Relaxed structures: In0.8125Ga0.1875As/In0.125Al0.75Ga0.125As0.5Sb0.5 on In0.75Al0.25As(001)

Each layer is strained to the substrate's lattice, and an alloy is one quasirandom cell.

Bulk In0.125Al0.75Ga0.125As0.5Sb0.5, strained in its (001) plane (12 Al, 8 As, 2 Ga, 2 In and 8 Sb atoms), relaxed in r2SCAN+rVV10:
32
Lattice="8.4584 0 0 0 8.4584 0 0 0 11.8462" pbc="T T T"
Al 4.108 4.103 0.747
Al 4.217 0.116 0.866
Al 0.139 4.218 0.863
In 8.453 0.003 0.959
Sb 6.303 4.211 2.243
As 2.174 4.194 2.28
As 2.24 0.035 2.358
As 6.206 0.046 2.352
Al 2.25 6.334 3.61
Al 2.149 2.127 3.704
Al 6.185 6.447 3.706
Ga 6.302 2.057 3.782
As 0.024 2.156 5.028
As 4.193 2.099 5.144
Sb 0.014 6.296 5.05
As 4.185 6.372 5.154
Al 4.219 4.224 6.441
Al 4.135 0.017 6.549
Al 0.001 4.096 6.532
In 0.105 0.107 6.665
Sb 2.154 4.191 8.07
Sb 6.298 4.182 8.067
As 2.264 0.037 8.152
Sb 6.231 0.032 8.172
Al 2.166 6.441 9.507
Al 2.262 2.018 9.621
Al 6.316 6.307 9.637
Ga 6.204 2.138 9.734
Sb 0.029 2.159 11.075
Sb 0.052 6.29 11.086
As 4.185 2.082 11.185
Sb 4.195 6.365 11.2

A superlattice of the two layers (18 Al, 38 As, 8 Ga, 22 In and 10 Sb atoms), relaxed in r2SCAN:
96
Lattice="8.4584 0 0 0 8.4584 0 0 0 35.8455" pbc="T T T"
Ga 4.25 4.238 0.65
In 8.429 4.177 0.67
In 4.23 8.444 0.654
In 8.449 0.043 0.764
As 2.215 4.218 2.067
As 2.15 0.015 2.236
As 6.236 4.308 2.163
As 6.297 8.365 2.291
In 6.284 2.145 3.704
In 2.175 2.169 3.713
In 2.144 6.294 3.685
Ga 6.296 6.299 3.684
As 8.353 6.324 5.088
As 8.457 2.122 5.177
As 4.317 6.241 5.211
As 4.232 2.215 5.333
In 8.442 4.246 6.7
Ga 4.251 4.254 6.717
In 4.242 8.43 6.72
In 8.437 8.432 6.699
As 2.213 4.247 8.144
As 6.248 4.233 8.169
As 6.335 0 8.287
As 2.116 8.451 8.261
In 2.156 2.158 9.784
In 6.307 2.158 9.784
In 2.154 6.309 9.78
In 6.304 6.304 9.78
As 8.447 2.137 11.304
As 8.455 6.32 11.271
As 4.247 2.215 11.425
As 4.233 6.254 11.397
In 8.42 8.437 12.822
In 8.439 4.25 12.868
Ga 4.246 4.254 12.854
In 4.261 8.447 12.871
As 2.224 4.239 14.27
As 2.097 8.456 14.335
As 6.233 4.327 14.362
As 6.355 8.358 14.473
In 2.136 2.129 15.836
In 6.32 2.149 15.874
In 2.151 6.336 15.858
Ga 6.301 6.307 15.89
As 8.377 6.239 17.291
As 4.21 2.092 17.448
As 0.017 2.216 17.384
As 4.308 6.367 17.408
Al 4.155 4.224 18.707
Al 4.236 0.014 18.809
Al 0.081 4.251 18.759
In 8.441 8.432 18.799
As 2.149 4.243 20.162
Sb 6.315 4.235 20.229
As 2.217 8.457 20.246
As 6.231 0.021 20.283
Al 2.146 2.134 21.58
Al 2.224 6.335 21.556
Ga 6.304 2.047 21.713
Al 6.203 6.456 21.687
As 0.039 2.154 22.959
Sb 0.02 6.299 23.04
As 4.179 2.094 23.065
As 4.173 6.376 23.098
Al 4.213 4.22 24.39
Al 4.13 0.021 24.499
Al 0.006 4.083 24.491
In 0.112 0.121 24.634
Sb 2.155 4.189 26.039
Sb 6.297 4.177 26.029
As 2.273 0.042 26.122
Sb 6.227 0.034 26.135
Al 2.169 6.445 27.483
Al 2.262 2.019 27.599
Al 6.318 6.305 27.613
Ga 6.198 2.136 27.712
Sb 0.031 2.143 29.061
Sb 0.059 6.303 29.075
As 4.18 2.083 29.169
Sb 4.194 6.36 29.187
Al 4.104 4.097 30.596
Al 4.217 0.121 30.704
Al 0.155 4.211 30.68
In 8.457 0.005 30.834
As 2.163 4.176 32.14
Sb 6.326 4.201 32.052
As 2.268 0.045 32.238
As 6.184 0.054 32.216
Al 2.272 6.32 33.469
Al 6.171 6.415 33.526
Al 2.152 2.131 33.627
Ga 6.312 2.086 33.645
Sb 0.005 6.375 34.839
As 8.456 2.079 34.938
As 4.238 2.209 35.043
As 4.21 6.246 35.003
